Relaxed structures from a DFT study of the reaction Sc (adatom) + Al (top layer) → Sc (top layer) + Al (adatom) (an adatom's exchange into the top layer) on clean AlN(10-10)

They can include metastable forms and reference structures, such as a clean host or a free molecule. Learned potentials proposed many of the starting structures, and made any amorphous part.

A slab (Al48H16N48Sc, net moment 1 μB), relaxed in r2SCAN+rVV10 with the first 48 atoms held:
113
Lattice="12.4152 0 0 0 9.9456 0 0 0 22.5" pbc="T T F"
H 0 4.48 6
H 3.104 4.48 6
H 6.208 4.48 6
H 9.311 4.48 6
H 0 9.453 6
H 3.104 9.453 6
H 6.208 9.453 6
H 9.311 9.453 6
H 0 2.213 6.542
H 3.104 2.213 6.542
H 6.208 2.213 6.542
H 9.311 2.213 6.542
H 0 7.186 6.542
H 3.104 7.186 6.542
H 6.208 7.186 6.542
H 9.311 7.186 6.542
Al 0 0 7.501
Al 3.104 0 7.501
Al 6.208 0 7.501
Al 9.311 0 7.501
N 0 1.898 7.501
N 3.104 1.898 7.501
N 6.208 1.898 7.501
N 9.311 1.898 7.501
Al 0 4.973 7.501
Al 3.104 4.973 7.501
Al 6.208 4.973 7.501
Al 9.311 4.973 7.501
N 0 6.871 7.501
N 3.104 6.871 7.501
N 6.208 6.871 7.501
N 9.311 6.871 7.501
Al 1.552 2.486 8.397
Al 4.656 2.486 8.397
Al 7.76 2.486 8.397
Al 10.863 2.486 8.397
N 1.552 4.385 8.397
N 4.656 4.385 8.397
N 7.76 4.385 8.397
N 10.863 4.385 8.397
Al 1.552 7.459 8.397
Al 4.656 7.459 8.397
Al 7.76 7.459 8.397
Al 10.863 7.459 8.397
N 1.552 9.357 8.397
N 4.656 9.357 8.397
N 7.76 9.357 8.397
N 10.863 9.357 8.397
N 1.567 1.883 10.191
N 4.654 1.88 10.162
N 7.769 1.876 10.169
N 10.858 1.886 10.184
Al 1.553 4.931 10.21
Al 4.641 4.941 10.176
Al 7.775 4.94 10.174
Al 10.852 4.927 10.22
N 1.554 6.847 10.186
N 4.649 6.847 10.175
N 7.762 6.843 10.17
N 10.858 6.84 10.189
Al 1.554 9.917 10.2
Al 4.649 9.924 10.185
Al 7.767 9.92 10.185
Al 10.864 9.917 10.196
Al 6.213 2.469 11.042
N 6.212 4.362 11.022
Al 6.208 7.468 11.014
N 6.209 9.334 11.047
Al 0.006 2.475 11.053
Al 3.132 2.473 11.085
Al 9.292 2.481 11.092
N 3.12 4.364 11.113
N 9.28 4.375 11.141
N 12.412 4.362 11.108
Al 9.303 7.436 11.063
Al 3.106 7.465 11.057
Al 12.413 7.454 11.053
N -0.001 9.342 11.091
N 9.31 9.323 11.082
N 3.106 9.352 11.096
N 6.146 1.827 12.778
Al 6.238 4.96 12.768
N 6.235 6.86 12.836
N 0.03 1.857 12.896
N 3.142 1.882 12.939
N 9.372 1.851 12.879
N 3.114 6.819 12.891
N 9.261 6.82 12.933
N 12.413 6.82 12.89
Al 6.16 9.9 12.876
Al 9.354 9.913 12.918
Al 3.121 4.928 12.967
Al 9.227 4.884 13.04
Al 12.41 4.925 12.981
Al 0.005 9.894 12.969
Al 3.112 9.912 12.979
Al 10.889 2.604 13.513
Al 4.671 7.545 13.548
Al 10.851 7.538 13.539
Al 1.557 7.559 13.534
Al 1.575 2.599 13.551
Al 7.739 7.659 13.556
Al 4.72 2.528 13.727
N 1.568 4.354 13.746
N 4.748 4.403 13.731
N 1.558 9.309 13.728
N 4.663 9.294 13.712
N 10.866 9.289 13.726
N 7.749 9.444 13.724
N 7.602 4.297 13.849
N 10.835 4.354 13.756
Sc 7.661 2.201 14.047
Al 6.056 4.278 15.244
